Relaxed point defects in HgMg4S5 (Cmc21)

Each is one defect in a periodic cell, named by the atoms that it adds and removes. Nearby atoms may have rearranged, and its site needn't be the most stable one. Unless it was free, the lattice is the bulk crystal's, which may come from another functional.

One Mg vacancy (Hg8Mg31S40), relaxed in r2SCAN:
79
Lattice="-10.1353 -3.5072 -6.5559 10.1353 3.5072 -6.5559 10.1353 -10.5217 -13.1118" pbc="T T T"
Mg 8.2 -9.507 -23.058
Mg 12.26 -9.326 -23.028
S 2.14 -12.892 -20.558
S 8.627 -10.044 -20.62
S 12.422 -9.269 -20.593
S 4.069 -9.389 -20.525
Hg 10.239 -8.225 -19.764
Mg 4.172 -11.749 -19.736
Mg 14.34 -8.124 -19.688
Mg 5.816 -8.087 -19.557
S 4.078 -11.633 -17.273
S 0.039 -11.756 -17.155
S 10.136 -8.265 -17.171
S 2.149 -8.115 -17.237
S 6.089 -8.138 -17.189
S 14.202 -8.146 -17.247
S 4.057 -4.665 -17.208
S 8.028 -4.622 -17.213
S 12.276 -4.621 -17.222
Hg 0.01 -9.299 -16.452
Mg 12.219 -9.338 -16.454
Mg 4.094 -9.364 -16.382
Mg 8.082 -9.392 -16.431
Mg 14.254 -5.85 -16.437
Mg 2.065 -5.82 -16.358
Mg 6.061 -5.817 -16.372
Hg 10.157 -5.84 -16.408
S 8.02 -9.367 -13.976
S 7.95 -2.399 -13.991
S 12.258 -2.383 -13.951
S -4.061 -9.377 -13.924
S -0.014 -9.282 -13.854
S 4.099 -9.313 -13.918
S -2.159 -5.886 -13.925
S 2.078 -5.888 -13.912
S 6.041 -5.877 -13.909
S 4.062 -2.381 -13.947
S 0.046 -2.254 -13.916
S 10.121 -5.741 -13.831
Hg 10.174 -8.251 -13.175
Mg 2.088 -1.166 -13.158
Mg -2.062 -8.182 -13.099
Mg 2.066 -8.199 -13.116
Mg 6.099 -8.178 -13.063
Mg 4.048 -4.67 -13.104
Mg 8.021 -4.706 -13.132
Mg 12.214 -4.72 -13.135
Hg -0.047 -4.65 -13.093
Mg 6.015 -1.072 -13.145
Hg 10.058 -1.759 -12.882
S -2.206 -1.198 -10.844
S -4.096 -4.683 -10.704
S 8.018 -4.599 -10.676
S 6.06 -1.168 -10.668
S 2.114 -1.121 -10.706
S 6.185 -8.2 -10.571
S 4.071 -4.676 -10.634
S -0.003 -4.653 -10.493
S 10.142 -1.173 -10.495
Mg 6.081 -5.856 -9.85
Mg -6.081 -5.842 -9.852
Mg -2.079 -5.798 -9.899
Mg 2.048 -5.819 -9.864
Mg 4.061 -2.333 -9.864
Mg 6.079 1.184 -9.925
Mg -4.115 -2.375 -9.811
Mg 8.056 -2.29 -9.819
Hg -0.081 -2.171 -9.799
S 6.093 1.127 -7.456
S -4.056 -2.368 -7.434
S 3.921 -2.33 -7.396
S -0.46 -1.34 -7.369
Mg 8.09 2.31 -6.713
Mg 4.058 -4.622 -6.551
Mg 5.973 -1.158 -6.602
Mg 1.965 -0.976 -6.639
S -2.216 -1.063 -4.24
S 2.117 -1.12 -4.194
Hg -0.151 -2.006 -3.397
